Relaxed structures from a DFT study of an SnS-type monolayer of GeSe; at +2% strain along the armchair axis with the other axis held

They can include metastable forms, forms that only their symmetry keeps from distorting, and reference structures, such as a clean host or a free molecule. Many lattices were held, and may come from another functional.

A free-standing sheet (2 Ge and 2 Se atoms), relaxed in r2SCAN+rVV10:
4
Lattice="4.7081 0 0 0 3.7723 0 0 0 17" pbc="T T F"
Se 0.214 0 7.223
Ge 2.568 1.886 7.357
Ge 0.214 0 9.643
Se 2.568 1.886 9.777

A free-standing sheet (2 Ge and 2 Se atoms), relaxed in r2SCAN+rVV10:
4
Lattice="4.7081 0 0 0 3.7723 0 0 0 17" pbc="T T F"
Ge 2.88 1.886 7.178
Se 4.609 0 7.331
Se 2.256 1.886 9.627
Ge 0.527 0 9.781

A free-standing sheet (2 Ge and 2 Se atoms), relaxed in r2SCAN+rVV10:
4
Lattice="4.7081 0 0 0 3.7723 0 0 0 17" pbc="T T F"
Ge 2.047 1.886 7.16
Se 0.284 0 7.332
Se 2.498 1.886 9.668
Ge 0.735 0 9.84

A free-standing sheet (2 Ge and 2 Se atoms), relaxed in r2SCAN+rVV10:
4
Lattice="4.7081 0 0 0 3.7723 0 0 0 17" pbc="T T F"
Ge 2.568 2.047 7.335
Se 0.214 3.612 7.254
Ge 0.214 0.16 9.665
Se 2.568 1.726 9.746

A free-standing sheet (2 Ge and 2 Se atoms), relaxed in r2SCAN+rVV10 while held at one point of the path of reversal:
4
Lattice="4.7081 0 0 0 3.7723 0 0 0 17" pbc="T T F"
Ge 2.055 1.886 7.148
Se 0.29 3.772 7.3
Se 2.493 1.886 9.659
Ge 0.727 0.001 9.811

A free-standing sheet (2 Ge and 2 Se atoms), relaxed in r2SCAN:
4
Lattice="4.8479 0 0 0 3.7529 0 0 0 17" pbc="T T F"
Se 0.22 0 7.225
Ge 2.644 1.876 7.371
Ge 0.22 0 9.629
Se 2.644 1.876 9.775

A free-standing sheet (2 Ge and 2 Se atoms), relaxed in r2SCAN:
4
Lattice="4.8479 0 0 0 3.7529 0 0 0 17" pbc="T T F"
Ge 2.993 1.877 7.166
Se 4.719 0 7.354
Se 2.296 1.877 9.605
Ge 0.569 0 9.791

A free-standing sheet (2 Ge and 2 Se atoms), relaxed in r2SCAN:
4
Lattice="4.8479 0 0 0 3.7529 0 0 0 17" pbc="T T F"
Ge 2.07 1.876 7.148
Se 0.313 0 7.34
Se 2.552 1.876 9.66
Ge 0.795 0 9.852

A free-standing sheet (2 Ge and 2 Se atoms), relaxed in r2SCAN:
4
Lattice="4.8479 0 0 0 3.7529 0 0 0 17" pbc="T T F"
Ge 2.644 2.067 7.349
Se 0.22 3.563 7.264
Ge 0.22 0.19 9.651
Se 2.644 1.686 9.736

A free-standing sheet (2 Ge and 2 Se atoms), relaxed in r2SCAN while held at one point of the path of reversal:
4
Lattice="4.8479 0 0 0 3.7529 0 0 0 17" pbc="T T F"
Ge 2.063 1.877 7.122
Se 0.308 0.001 7.326
Se 2.556 1.876 9.632
Ge 0.802 3.752 9.837

A free-standing sheet (2 Ge and 2 Se atoms), relaxed in PBEsol:
4
Lattice="4.152 0 0 0 3.9433 0 0 0 17" pbc="T T F"
Se 0.04 0.001 7.216
Ge 2.414 1.97 7.34
Ge 0.338 0 9.702
Se 2.116 1.972 9.826

A free-standing sheet (2 Ge and 2 Se atoms), relaxed in PBEsol:
4
Lattice="4.152 0 0 0 3.9433 0 0 0 17" pbc="T T F"
Se 0.189 0 7.173
Ge 2.261 1.972 7.349
Ge 0.192 0 9.651
Se 2.264 1.972 9.827

A free-standing sheet (2 Ge and 2 Se atoms), relaxed in PBEsol:
4
Lattice="4.152 0 0 0 3.9433 0 0 0 17" pbc="T T F"
Se 0.189 3.846 7.182
Ge 2.265 2.069 7.339
Ge 0.189 0.097 9.661
Se 2.265 1.875 9.818

A free-standing sheet (2 Ge and 2 Se atoms), relaxed in PBEsol while held at one point of the path of reversal:
4
Lattice="4.152 0 0 0 3.9433 0 0 0 17" pbc="T T F"
Se 0.189 3.844 7.203
Ge 2.267 2.069 7.359
Ge 0.187 0.099 9.683
Se 2.265 1.874 9.838

A free-standing sheet (2 Ge and 2 Se atoms), relaxed in LDA:
4
Lattice="4.1064 0 0 0 3.9126 0 0 0 17" pbc="T T F"
Se 0.044 0.001 7.223
Ge 2.382 1.955 7.343
Ge 0.329 0 9.699
Se 2.098 1.957 9.818

A free-standing sheet (2 Ge and 2 Se atoms), relaxed in LDA:
4
Lattice="4.1064 0 0 0 3.9126 0 0 0 17" pbc="T T F"
Se 0.187 0 7.183
Ge 2.24 1.956 7.349
Ge 0.187 0 9.651
Se 2.24 1.956 9.817

A free-standing sheet (2 Ge and 2 Se atoms), relaxed in LDA:
4
Lattice="4.1064 0 0 0 3.9126 0 0 0 17" pbc="T T F"
Se 0.187 3.818 7.191
Ge 2.24 2.051 7.34
Ge 0.187 0.094 9.66
Se 2.24 1.862 9.809

A free-standing sheet (2 Ge and 2 Se atoms), relaxed in LDA while held at one point of the path of reversal:
4
Lattice="4.1064 0 0 0 3.9126 0 0 0 17" pbc="T T F"
Se 0.187 3.818 7.212
Ge 2.241 2.05 7.36
Ge 0.185 0.095 9.682
Se 2.24 1.862 9.829
